Relaxed point defects in Ga10P9Sb (Cm)

Each is one defect in a periodic cell, named by the atoms that it adds and removes. Nearby atoms may have rearranged, and its site needn't be the most stable one. Unless it was free, the lattice is the bulk crystal's, which may come from another functional.

One interstitial Ga atom (Ga51P45Sb5, charge +2, atomic moments summing to 0.6 μB), relaxed in r2SCAN+rVV10:
101
Lattice="7.2249 -9.69 0.0017 7.2249 9.69 0.0017 -0.5647 0 14.8683" pbc="T T T"
Ga 10.585 -3.883 0.517
Ga 3.366 -1.94 0.527
Ga 10.591 -0.009 0.514
Ga 3.365 1.931 0.511
Ga 10.591 3.866 0.527
Ga 6.7 -7.763 0.985
Ga 6.692 -3.882 0.975
Ga 6.699 -0.002 0.983
Ga 6.704 3.871 0.987
Ga 6.705 7.749 0.987
P 5.477 -5.824 1.578
P 5.477 -1.94 1.579
P 12.7 -0.009 1.587
P 5.476 1.936 1.583
P 5.476 5.81 1.575
P 8.804 -3.884 2.053
P 1.589 -1.946 2.066
P 8.812 -0.004 2.051
P 1.589 1.925 2.05
P 8.814 3.869 2.067
Ga 8.993 -5.825 3.355
Ga 8.993 -1.943 3.354
Ga 1.782 -0.004 3.372
Ga 9.006 1.926 3.372
Ga 9.021 5.807 3.378
Ga 5.103 -5.839 3.9
Ga 5.103 -1.933 3.901
Ga 12.352 -0.002 3.918
Ga 5.127 1.923 3.914
Ga 5.127 5.806 3.904
P 3.882 -3.886 4.514
P 11.099 -1.949 4.468
P 3.868 -0.001 4.5
P 11.09 1.921 4.502
P 3.874 3.87 4.466
P 7.244 -5.866 4.931
P 7.244 -1.903 4.931
P 0.04 -0.009 4.96
P 7.265 1.927 4.963
P 7.261 5.804 4.956
Ga 7.336 -3.885 6.149
Ga 7.545 3.875 6.244
Ga 7.545 7.734 6.242
Ga 7.495 -7.774 6.291
Ga 7.497 0.003 6.293
Ga 10.557 -1.881 6.739
Ga 3.33 3.804 6.736
Ga 3.413 -3.883 6.828
Ga 3.409 -0.019 6.805
Ga 10.635 1.942 6.807
P 9.337 -3.884 7.451
P 2.28 -1.947 7.52
P 9.488 0.025 7.536
P 2.261 1.897 7.532
P 9.507 3.87 7.523
Sb 5.651 -7.766 8.06
Sb 5.654 -3.884 8.076
Sb 5.65 0.001 8.06
Sb 5.7 3.783 8.059
Sb 5.703 7.825 8.061
Ga 4.136 5.806 8.629
Ga 5.965 -5.835 9.669
Ga 5.964 -1.932 9.668
Ga 13.173 0.045 9.746
Ga 5.953 1.877 9.745
Ga 6.302 5.8 9.79
Ga 2.124 -1.899 9.917
Ga 9.297 0.009 9.929
Ga 2.071 1.912 9.926
Ga 9.351 3.826 9.92
Ga 9.094 -3.883 10.009
P 8.087 -5.875 10.644
P 8.086 -1.893 10.645
P 0.882 -0.012 10.628
P 8.112 1.936 10.629
P 8.34 5.808 10.731
P 4.166 -5.836 11.139
P 4.164 -1.929 11.138
P 11.343 0.003 11.16
P 4.12 1.919 11.155
P 4.179 5.803 11.15
Ga 4.328 -3.882 12.462
Ga 11.569 -1.923 12.487
Ga 4.341 -0.014 12.491
Ga 11.566 1.938 12.493
Ga 4.346 3.843 12.488
Ga 7.723 -5.828 12.983
Ga 7.723 -1.939 12.984
Ga 0.527 -0.005 12.968
Ga 7.754 1.932 12.969
Ga 7.754 5.809 13.03
P 6.481 -7.77 13.518
P 6.473 -3.884 13.503
P 6.483 0.006 13.517
P 6.491 3.866 13.513
P 6.489 7.75 13.513
P 2.623 -3.881 14.09
P 9.825 -1.952 14.062
P 2.608 -0.011 14.071
P 9.834 1.934 14.074
P 2.6 3.875 14.061

P in place of one Ga atom (Ga49P46Sb5, charge +2), relaxed in r2SCAN+rVV10:
100
Lattice="7.2249 -9.69 0.0017 7.2249 9.69 0.0017 -0.5647 0 14.8683" pbc="T T T"
Ga 10.596 -3.862 0.511
Ga 3.349 -1.927 0.516
Ga 10.59 0 0.516
Ga 3.349 1.929 0.517
Ga 10.597 3.863 0.511
Ga 6.702 -7.751 0.991
Ga 6.7 -3.868 0.971
Ga 6.705 0.001 0.971
Ga 6.7 3.869 0.97
Ga 6.702 7.752 0.992
P 5.483 -5.813 1.587
P 5.472 -1.93 1.578
P 12.703 0.001 1.585
P 5.473 1.931 1.578
P 5.483 5.814 1.585
P 8.815 -3.869 2.058
P 1.584 -1.93 2.072
P 8.818 0 2.06
P 1.584 1.931 2.071
P 8.815 3.867 2.058
Ga 9.017 -5.815 3.381
Ga 9.017 -1.937 3.382
Ga 1.792 0.001 3.395
Ga 9.018 1.936 3.384
Ga 9.019 5.815 3.379
Ga 5.138 -5.807 3.925
Ga 5.134 -1.937 3.918
Ga 12.361 -0.001 3.92
Ga 5.133 1.936 3.918
Ga 5.138 5.807 3.924
P 3.888 -3.874 4.504
P 11.124 -1.939 4.506
P 3.888 -0.001 4.51
P 11.125 1.937 4.507
P 3.888 3.874 4.504
P 7.274 -5.815 4.986
P 7.277 -1.942 4.966
P 0.039 -0.001 4.984
P 7.276 1.94 4.967
P 7.274 5.813 4.984
Ga 7.549 -7.763 6.287
Ga 7.534 -3.869 6.288
Ga 7.514 -0.001 6.269
Ga 7.534 3.868 6.288
Ga 7.55 7.76 6.285
Ga 3.429 -3.881 6.811
Ga 10.623 -1.928 6.8
Ga 3.434 0 6.818
Ga 10.624 1.928 6.801
Ga 3.429 3.881 6.811
P 9.531 -3.873 7.52
P 2.304 -1.939 7.515
P 9.521 0.001 7.503
P 2.304 1.939 7.516
P 9.531 3.873 7.521
Sb 5.668 -7.695 8.109
Sb 5.678 -3.91 8.054
Sb 5.678 0 8.051
Sb 5.678 3.907 8.053
Sb 5.668 7.7 8.109
P 13.165 0.002 9.619
Ga 5.955 -1.943 9.663
Ga 5.955 1.943 9.664
Ga 5.97 -5.775 9.765
Ga 5.969 5.775 9.761
Ga 9.294 -3.864 9.906
Ga 2.037 -1.97 9.887
Ga 9.274 0.001 9.871
Ga 2.036 1.973 9.887
Ga 9.294 3.867 9.906
P 8.119 -5.791 10.635
P 8.117 -1.934 10.602
P 0.759 0.001 10.562
P 8.118 1.937 10.602
P 8.118 5.794 10.633
P 4.115 -5.789 11.149
P 4.105 -1.924 11.115
P 11.454 -0.001 11.054
P 4.104 1.925 11.115
P 4.116 5.79 11.147
Ga 4.309 -3.847 12.481
Ga 11.59 -1.973 12.462
Ga 4.326 0.001 12.457
Ga 11.59 1.972 12.462
Ga 4.309 3.849 12.48
Ga 7.735 -1.928 12.935
Ga 7.734 1.931 12.935
Ga 7.744 -5.794 12.97
Ga 0.459 0 12.969
Ga 7.746 5.798 12.969
P 6.483 -7.734 13.512
P 6.472 -3.859 13.493
P 6.471 0.001 13.492
P 6.472 3.864 13.492
P 6.481 7.735 13.513
P 9.833 -1.916 14.034
P 2.577 0.002 14.032
P 9.832 1.917 14.034
P 2.595 -3.876 14.082
P 2.595 3.877 14.082

P in place of one Ga atom (Ga49P46Sb5, charge +1, atomic moments summing to 0.5 μB), loosely relaxed in r2SCAN+rVV10:
100
Lattice="7.2249 -9.69 0.0017 7.2249 9.69 0.0017 -0.5647 0 14.8683" pbc="T T T"
Ga 10.586 -3.87 0.516
Ga 3.357 -1.929 0.504
Ga 10.585 -0.001 0.514
Ga 3.355 1.927 0.505
Ga 10.587 3.87 0.516
Ga 6.708 -7.759 0.955
Ga 6.704 -3.875 0.98
Ga 6.708 0 0.97
Ga 6.702 3.875 0.98
Ga 6.707 7.758 0.957
P 5.484 -5.823 1.58
P 5.475 -1.933 1.576
P 12.704 0 1.58
P 5.475 1.933 1.576
P 5.482 5.823 1.582
P 8.815 -3.871 2.073
P 1.586 -1.933 2.057
P 8.818 0 2.067
P 1.586 1.932 2.058
P 8.813 3.872 2.073
Ga 9.01 -5.821 3.385
Ga 9.017 -1.934 3.396
Ga 1.794 -0.001 3.384
Ga 9.016 1.935 3.394
Ga 9.009 5.823 3.386
Ga 5.139 -5.817 3.922
Ga 5.134 -1.938 3.915
Ga 12.363 0 3.923
Ga 5.133 1.938 3.915
Ga 5.137 5.818 3.924
P 3.888 -3.878 4.493
P 11.12 -1.931 4.527
P 3.889 -0.001 4.505
P 11.12 1.933 4.521
P 3.888 3.878 4.494
P 7.271 -5.823 4.991
P 7.27 -1.94 4.972
P 0.049 0.001 4.977
P 7.269 1.941 4.972
P 7.269 5.827 4.995
Ga 7.544 -7.77 6.304
Ga 7.533 -3.871 6.291
Ga 7.491 0.001 6.283
Ga 7.529 3.873 6.291
Ga 7.54 7.774 6.311
Ga 3.432 -3.888 6.801
Ga 10.625 -1.908 6.835
Ga 3.436 0 6.819
Ga 10.623 1.916 6.826
Ga 3.432 3.89 6.802
P 9.532 -3.867 7.521
P 2.316 -1.948 7.511
P 9.483 0.004 7.524
P 2.316 1.949 7.509
P 9.529 3.871 7.519
Sb 5.665 -7.769 8.118
Sb 5.675 -3.925 8.05
Sb 5.667 0.004 8.079
Sb 5.673 3.932 8.051
Sb 5.666 7.789 8.14
Ga 5.973 -5.817 9.729
Ga 5.951 -1.973 9.661
P 13.164 0.019 9.74
Ga 5.949 1.978 9.662
Ga 5.974 5.822 9.734
Ga 9.292 -3.875 9.911
Ga 2.107 -1.969 9.895
Ga 9.187 0 9.903
Ga 2.098 1.962 9.894
Ga 9.292 3.873 9.91
P 0.94 -0.007 10.533
P 8.127 -5.814 10.615
P 8.089 -1.959 10.606
P 8.088 1.958 10.606
P 8.129 5.812 10.617
P 4.123 -5.806 11.137
P 4.144 -1.952 11.13
P 11.274 -0.005 11.065
P 4.139 1.947 11.129
P 4.122 5.801 11.141
Ga 11.551 -1.942 12.443
Ga 4.338 -0.002 12.444
Ga 11.551 1.936 12.442
Ga 4.329 -3.875 12.481
Ga 4.326 3.87 12.482
Ga 7.74 -5.814 12.947
Ga 7.729 -1.94 12.939
Ga 0.508 -0.002 12.891
Ga 7.728 1.939 12.939
Ga 7.74 5.813 12.948
P 6.476 -7.761 13.471
P 6.48 -3.88 13.507
P 6.479 -0.001 13.495
P 6.479 3.879 13.506
P 6.475 7.759 13.473
P 9.823 -1.929 14.047
P 2.592 -0.001 14.025
P 9.823 1.928 14.047
P 2.595 -3.878 14.07
P 2.594 3.876 14.071

Sb in place of one Ga atom (Ga49P45Sb6, charge +2), loosely relaxed in r2SCAN+rVV10:
100
Lattice="7.2249 -9.69 0.0017 7.2249 9.69 0.0017 -0.5647 0 14.8683" pbc="T T T"
Ga 10.59 -3.87 0.518
Ga 3.362 -1.931 0.527
Ga 10.586 0 0.523
Ga 3.362 1.933 0.527
Ga 10.591 3.872 0.518
Ga 6.704 -7.751 0.991
Ga 6.702 -3.873 0.975
Ga 6.701 0.001 0.972
Ga 6.702 3.874 0.974
Ga 6.704 7.752 0.991
P 5.481 -5.813 1.58
P 5.48 -1.935 1.587
P 12.703 0.001 1.584
P 5.48 1.936 1.587
P 5.48 5.815 1.579
P 8.814 -3.87 2.055
P 1.588 -1.932 2.069
P 8.81 0 2.06
P 1.588 1.932 2.07
P 8.814 3.869 2.055
Ga 9.03 -5.808 3.365
Ga 9.006 -1.938 3.374
Ga 1.79 0 3.393
Ga 9.007 1.938 3.375
Ga 9.03 5.808 3.364
Ga 5.138 -5.812 3.915
Ga 5.137 -1.935 3.926
Ga 12.348 0 3.918
Ga 5.137 1.934 3.926
Ga 5.137 5.811 3.914
P 3.891 -3.877 4.501
P 11.108 -1.941 4.49
P 3.886 0 4.509
P 11.109 1.94 4.491
P 3.891 3.877 4.501
P 7.286 -5.804 4.948
P 7.286 5.802 4.948
P 7.279 -1.936 4.972
P 0.03 -0.001 4.98
P 7.279 1.935 4.972
Ga 7.568 -7.743 6.244
Ga 7.569 7.74 6.244
Ga 7.512 -3.878 6.279
Ga 7.53 -0.001 6.286
Ga 7.511 3.876 6.279
Ga 3.414 -3.88 6.806
Ga 10.59 -1.952 6.777
Ga 3.441 0.001 6.816
Ga 10.591 1.952 6.779
Ga 3.414 3.881 6.806
P 9.498 -3.887 7.516
P 2.301 -1.933 7.511
P 9.545 0 7.523
P 2.3 1.933 7.511
P 9.497 3.887 7.515
Sb 5.657 -7.485 7.973
Sb 5.657 7.482 7.969
Sb 5.662 -3.868 8.053
Sb 5.684 -0.001 8.059
Sb 5.66 3.868 8.053
Sb 13.17 -0.004 9.533
Ga 5.959 -1.93 9.676
Ga 5.96 1.929 9.674
Ga 5.976 -5.721 9.78
Ga 5.977 5.72 9.778
Ga 9.29 -3.866 9.905
Ga 2.091 -1.983 9.893
Ga 9.227 0.002 9.894
Ga 2.091 1.987 9.893
Ga 9.29 3.869 9.904
P 8.127 -5.798 10.635
P 8.105 -1.945 10.61
P 8.105 1.948 10.61
P 8.128 5.801 10.635
P 0.969 0.001 10.651
P 4.113 -5.798 11.148
P 4.132 -1.937 11.132
P 4.132 1.939 11.131
P 4.114 5.799 11.147
P 11.288 0.001 11.189
Ga 4.321 -3.861 12.487
Ga 11.565 -1.983 12.499
Ga 4.327 0.001 12.465
Ga 11.564 1.985 12.499
Ga 4.32 3.863 12.487
Ga 7.73 -1.934 12.945
Ga 7.729 1.937 12.944
Ga 7.749 -5.803 12.973
Ga 0.488 0.002 13.002
Ga 7.749 5.806 12.972
P 6.479 -7.739 13.51
P 6.477 -3.871 13.5
P 6.473 0.001 13.496
P 6.477 3.874 13.499
P 6.481 7.742 13.511
P 2.6 -3.872 14.082
P 9.818 -1.93 14.062
P 2.597 0.001 14.06
P 9.816 1.931 14.063
P 2.6 3.874 14.083

Sb in place of one Ga atom (Ga49P45Sb6, charge +1, atomic moments summing to 0.5 μB), loosely relaxed in r2SCAN+rVV10:
100
Lattice="7.2249 -9.69 0.0017 7.2249 9.69 0.0017 -0.5647 0 14.8683" pbc="T T T"
Ga 10.578 -3.883 0.531
Ga 3.371 -1.94 0.518
Ga 10.581 -0.001 0.522
Ga 3.37 1.937 0.519
Ga 10.577 3.882 0.532
Ga 6.709 -7.758 0.954
Ga 6.707 -3.879 0.981
Ga 6.706 -0.001 0.965
Ga 6.705 3.879 0.98
Ga 6.708 7.755 0.955
P 5.481 -5.822 1.574
P 5.485 -1.939 1.583
P 12.706 -0.001 1.576
P 5.485 1.937 1.583
P 5.481 5.821 1.577
P 8.81 -3.875 2.075
P 1.589 -1.939 2.054
P 8.809 -0.002 2.067
P 1.589 1.936 2.055
P 8.808 3.879 2.076
Ga 9.019 -5.815 3.375
Ga 9.007 -1.936 3.388
Ga 1.797 -0.002 3.372
Ga 9.004 1.936 3.382
Ga 9.014 5.819 3.383
Ga 5.138 -5.819 3.913
Ga 5.138 -1.939 3.92
Ga 12.358 0 3.916
Ga 5.138 1.936 3.919
Ga 5.137 5.818 3.915
P 3.89 -3.88 4.491
P 11.11 -1.934 4.503
P 3.889 -0.001 4.5
P 11.106 1.935 4.495
P 3.891 3.878 4.491
P 7.28 -5.811 4.96
P 7.271 -1.936 4.976
P 0.05 -0.002 4.961
P 7.271 1.937 4.975
P 7.273 5.819 4.971
Ga 7.565 -7.755 6.252
Ga 7.515 -3.876 6.286
Ga 7.504 0 6.295
Ga 7.509 3.878 6.286
Ga 7.557 7.76 6.273
Ga 3.421 -3.889 6.795
Ga 10.599 -1.929 6.801
Ga 3.441 0 6.813
Ga 10.584 1.937 6.788
Ga 3.42 3.888 6.796
P 9.51 -3.877 7.514
P 2.315 -1.943 7.505
P 9.502 0.002 7.531
P 2.311 1.941 7.502
P 9.502 3.882 7.513
Sb 5.649 -7.615 7.963
Sb 5.659 -3.881 8.047
Sb 5.656 3.905 8.049
Sb 5.656 7.667 8.014
Sb 5.668 0.009 8.081
Ga 5.97 -5.784 9.704
Ga 5.956 -1.956 9.663
Ga 5.952 1.974 9.662
Ga 5.972 5.799 9.714
Sb 13.182 0.052 9.773
Ga 9.29 -3.878 9.906
Ga 2.155 -2.004 9.893
Ga 9.145 -0.001 9.908
Ga 2.145 1.99 9.892
Ga 9.29 3.873 9.907
P 8.121 -5.82 10.607
P 8.08 -1.97 10.607
P 1.173 -0.013 10.65
P 8.077 1.969 10.608
P 8.125 5.813 10.611
P 4.129 -5.824 11.13
P 4.17 -1.97 11.143
P 4.164 1.959 11.141
P 4.125 5.808 11.134
P 11.071 -0.012 11.269
Ga 4.333 -0.004 12.448
Ga 4.344 -3.896 12.482
Ga 11.522 -1.975 12.501
Ga 11.521 1.957 12.499
Ga 4.339 3.883 12.484
Ga 7.746 -5.82 12.945
Ga 7.727 -1.945 12.943
Ga 0.547 -0.003 12.948
Ga 7.725 1.942 12.944
Ga 7.747 5.816 12.947
P 6.478 -7.766 13.469
P 6.486 -3.891 13.51
P 6.48 -0.002 13.493
P 6.483 3.887 13.51
P 6.478 7.761 13.471
P 2.603 -3.877 14.067
P 9.801 -1.95 14.087
P 2.622 -0.002 14.068
P 9.799 1.947 14.087
P 2.6 3.873 14.068

Ga in place of one P atom (Ga51P44Sb5, charge -2), relaxed in r2SCAN+rVV10:
100
Lattice="7.2249 -9.69 0.0017 7.2249 9.69 0.0017 -0.5647 0 14.8683" pbc="T T T"
Ga 10.616 -3.883 0.51
Ga 3.383 -1.928 0.51
Ga 10.57 -0.003 0.498
Ga 3.384 1.918 0.508
Ga 10.615 3.875 0.51
Ga 6.721 -0.008 0.935
Ga 6.714 3.848 0.949
Ga 6.71 -7.754 0.966
Ga 6.713 -3.859 0.952
Ga 6.711 7.75 0.964
P 5.5 -5.807 1.595
P 5.48 -1.942 1.62
P 12.705 -0.003 1.578
P 5.482 1.93 1.616
P 5.504 5.799 1.591
P 8.83 -3.872 2.059
P 1.598 -1.944 2.061
P 8.828 -0.004 2.091
P 1.598 1.937 2.06
P 8.83 3.864 2.06
Ga 9.019 -5.811 3.381
Ga 9.028 -1.934 3.39
Ga 1.799 -0.003 3.383
Ga 9.03 1.925 3.39
Ga 9.017 5.804 3.381
Ga 5.143 -5.814 3.93
Ga 5.135 -1.953 3.93
Ga 12.364 -0.003 3.915
Ga 5.135 1.946 3.925
Ga 5.143 5.808 3.926
P 3.883 -3.883 4.516
P 11.123 -1.944 4.516
P 3.892 -0.003 4.521
P 11.123 1.937 4.518
P 3.885 3.877 4.514
P 7.28 -5.811 4.976
P 7.281 -1.942 4.979
P 0.051 -0.002 4.966
P 7.282 1.936 4.978
P 7.28 5.806 4.976
Ga 7.513 -7.754 6.29
Ga 7.52 -3.876 6.304
Ga 7.513 -0.002 6.306
Ga 7.52 3.87 6.303
Ga 7.513 7.749 6.29
Ga 3.427 -3.876 6.82
Ga 10.651 -1.939 6.83
Ga 3.424 -0.001 6.837
Ga 10.651 1.935 6.831
Ga 3.426 3.875 6.817
P 9.526 -3.886 7.507
P 2.283 -1.942 7.505
P 9.516 -0.002 7.523
P 2.283 1.941 7.505
P 9.526 3.883 7.506
Sb 5.668 -7.75 8.072
Sb 5.667 -3.859 8.072
Sb 5.669 -0.001 8.089
Sb 5.666 3.859 8.069
Sb 5.668 7.749 8.071
Ga 5.952 -5.802 9.673
Ga 5.964 -1.937 9.713
Ga 13.184 -0.001 9.682
Ga 5.963 1.937 9.71
Ga 5.95 5.801 9.672
Ga 9.29 -3.877 9.896
Ga 2.052 -1.957 9.899
Ga 9.263 -0.001 9.931
Ga 2.053 1.958 9.898
Ga 9.292 3.879 9.894
P 8.096 -5.808 10.601
P 8.13 -1.97 10.604
P 0.881 0.001 10.599
P 8.132 1.972 10.595
P 8.095 5.808 10.6
P 4.125 -5.813 11.122
P 4.088 -1.942 11.109
P 11.351 -0.003 11.132
P 4.089 1.936 11.108
P 4.125 5.808 11.123
Ga 4.345 -3.869 12.451
Ga 11.559 -1.947 12.465
Ga 4.328 -0.002 12.465
Ga 11.559 1.942 12.465
Ga 4.346 3.863 12.451
Ga 7.739 -5.828 12.946
Ga 0.493 -0.001 12.943
Ga 7.739 1.915 12.945
Ga 7.739 5.824 12.945
Ga 7.736 -1.918 12.956
P 6.481 -7.759 13.489
P 6.5 -3.906 13.483
Ga 6.467 0.001 13.464
P 6.502 3.9 13.479
P 6.482 7.755 13.487
P 2.558 -0.005 14.046
P 2.61 -3.873 14.058
P 9.853 -1.964 14.06
P 9.852 1.958 14.058
P 2.611 3.864 14.058

Ga in place of one P atom (Ga51P44Sb5, charge -1, atomic moments summing to 0.6 μB), loosely relaxed in r2SCAN+rVV10:
100
Lattice="7.2249 -9.69 0.0017 7.2249 9.69 0.0017 -0.5647 0 14.8683" pbc="T T T"
Ga 10.614 -3.885 0.513
Ga 3.373 -1.928 0.505
Ga 10.591 -0.014 0.497
Ga 3.367 1.924 0.508
Ga 10.615 3.884 0.52
Ga 6.721 -3.863 0.944
Ga 6.712 -7.751 0.963
Ga 6.727 0.057 0.985
Ga 6.713 3.878 0.963
Ga 6.714 7.751 0.965
P 5.501 -5.803 1.593
P 5.497 -1.92 1.571
P 12.714 -0.001 1.58
P 5.468 1.963 1.613
P 5.495 5.813 1.598
P 8.829 -3.875 2.057
P 1.599 -1.944 2.064
P 8.837 0.002 2.083
P 1.594 1.937 2.065
P 8.828 3.872 2.062
Ga 9.017 -5.812 3.383
Ga 9.028 -1.941 3.385
Ga 1.796 -0.003 3.384
Ga 9.03 1.936 3.39
Ga 9.018 5.806 3.387
Ga 5.146 -5.813 3.928
Ga 5.147 -1.938 3.909
Ga 12.368 -0.001 3.917
Ga 5.137 1.945 3.937
Ga 5.143 5.812 3.933
P 3.893 -3.874 4.506
P 11.121 -1.938 4.512
P 3.893 -0.004 4.514
P 11.123 1.938 4.513
P 3.886 3.877 4.51
P 7.28 -5.814 4.977
P 7.282 -1.942 4.974
P 0.051 -0.004 4.969
P 7.283 1.934 4.977
P 7.28 5.805 4.981
Ga 7.517 -7.756 6.291
Ga 7.522 -3.879 6.299
Ga 7.516 -0.005 6.302
Ga 7.523 3.867 6.302
Ga 7.514 7.748 6.292
Ga 3.429 -3.875 6.82
Ga 10.65 -1.939 6.826
Ga 3.426 -0.003 6.832
Ga 10.65 1.935 6.826
Ga 3.428 3.871 6.814
P 9.527 -3.888 7.503
P 2.285 -1.944 7.505
P 9.517 -0.001 7.522
P 2.287 1.937 7.506
P 9.522 3.876 7.518
Sb 5.667 -7.752 8.065
Sb 5.67 -3.862 8.068
Sb 5.669 -0.007 8.083
Sb 5.67 3.852 8.067
Sb 5.666 7.742 8.069
Ga 5.951 -5.809 9.673
Ga 5.958 -1.942 9.715
Ga 13.181 -0.004 9.677
Ga 5.951 1.927 9.713
Ga 5.947 5.793 9.674
Ga 9.295 -3.887 9.888
Ga 2.05 -1.959 9.896
Ga 9.27 -0.007 9.924
Ga 2.051 1.946 9.898
Ga 9.28 3.867 9.913
P 8.097 -5.813 10.595
P 8.129 -1.975 10.589
P 0.875 -0.007 10.596
P 8.101 1.938 10.636
P 8.09 5.801 10.6
P 4.122 -5.815 11.12
P 4.085 -1.946 11.108
P 11.351 -0.004 11.129
P 4.089 1.933 11.116
P 4.124 5.806 11.122
Ga 4.341 -3.872 12.452
Ga 11.563 -1.949 12.462
Ga 4.305 -0.015 12.477
Ga 11.566 1.939 12.458
Ga 4.336 3.862 12.454
Ga 7.742 -5.828 12.936
Ga 7.76 -1.941 12.933
Ga 0.486 -0.003 12.936
Ga 7.745 5.825 12.941
Ga 7.766 1.96 13.003
Ga 6.465 -0.022 13.447
P 6.481 -7.758 13.487
P 6.498 -3.906 13.475
P 6.486 3.907 13.492
P 6.481 7.749 13.488
P 2.61 -3.873 14.058
P 9.856 -1.968 14.056
P 2.545 -0.001 14.052
P 9.869 1.959 14.073
P 2.606 3.868 14.059

Ga in place of one Sb atom (Ga51P45Sb4, charge -2), relaxed in r2SCAN+rVV10:
100
Lattice="7.2249 -9.69 0.0017 7.2249 9.69 0.0017 -0.5647 0 14.8683" pbc="T T T"
Ga 10.583 -3.878 0.511
Ga 3.363 -1.937 0.515
Ga 10.583 0.001 0.514
Ga 3.362 1.941 0.515
Ga 10.584 3.88 0.511
Ga 6.71 -7.75 0.973
Ga 6.708 -3.874 0.968
Ga 6.707 0.002 0.957
Ga 6.708 3.877 0.967
Ga 6.71 7.753 0.973
P 5.477 -5.813 1.588
P 5.481 -1.936 1.592
P 12.702 0.002 1.589
P 5.48 1.94 1.592
P 5.477 5.816 1.587
P 8.816 -3.874 2.066
P 1.59 -1.934 2.07
P 8.814 0.002 2.065
P 1.59 1.94 2.07
P 8.817 3.878 2.066
Ga 9.013 -5.81 3.401
Ga 8.994 -1.937 3.404
Ga 1.807 0.003 3.404
Ga 8.996 1.941 3.404
Ga 9.014 5.816 3.401
Ga 5.134 -5.809 3.939
Ga 12.359 0.002 3.938
Ga 5.134 5.815 3.937
Ga 5.145 -1.917 3.95
Ga 5.144 1.924 3.95
P 3.887 -3.87 4.519
P 11.103 -1.936 4.514
P 3.877 0.003 4.542
P 11.104 1.94 4.514
P 3.886 3.876 4.518
P 7.27 -5.806 4.985
P 7.281 -1.908 4.995
P 0.046 0.004 4.976
P 7.281 1.919 4.994
P 7.27 5.815 4.983
Ga 7.522 -7.748 6.307
Ga 7.489 -3.856 6.31
Ga 7.49 3.866 6.308
Ga 7.522 7.754 6.307
Ga 7.378 0.007 6.442
Ga 3.428 -3.866 6.849
Ga 10.634 -1.923 6.839
Ga 10.636 1.929 6.839
Ga 3.428 3.873 6.848
Ga 3.583 0.002 6.937
P 9.511 -3.873 7.515
P 2.291 -1.92 7.504
P 9.498 0.004 7.514
P 2.293 1.925 7.502
P 9.511 3.879 7.513
Ga 5.654 0.003 8.031
Sb 5.664 -7.743 8.071
Sb 5.663 -3.818 8.107
Sb 5.664 3.829 8.102
Sb 5.663 7.753 8.069
Ga 5.959 -1.721 9.565
Ga 5.963 1.731 9.557
Ga 5.968 -5.789 9.654
Ga 13.197 0.004 9.668
Ga 5.969 5.799 9.652
Ga 9.283 -3.861 9.915
Ga 2.086 -1.939 9.897
Ga 9.291 0.002 9.91
Ga 2.087 1.942 9.896
Ga 9.283 3.865 9.913
P 8.115 -5.815 10.601
P 8.098 -1.932 10.592
P 0.895 0.002 10.596
P 8.099 1.937 10.591
P 8.114 5.818 10.601
P 4.138 -5.814 11.122
P 4.156 -1.939 11.099
P 11.37 0 11.127
P 4.16 1.937 11.095
P 4.14 5.814 11.12
Ga 4.332 -3.859 12.434
Ga 4.315 0.001 12.427
Ga 4.331 3.857 12.431
Ga 11.56 -1.939 12.451
Ga 11.56 1.939 12.451
Ga 7.742 -5.809 12.929
Ga 7.744 -1.935 12.914
Ga 0.519 0.002 12.925
Ga 7.743 1.937 12.913
Ga 7.741 5.811 12.929
P 6.484 -7.75 13.499
P 6.481 -3.872 13.494
P 6.476 0.001 13.484
P 6.48 3.874 13.492
P 6.484 7.752 13.498
P 2.605 -3.874 14.053
P 9.829 -1.937 14.058
P 2.601 0.003 14.058
P 9.828 1.94 14.057
P 2.606 3.877 14.052
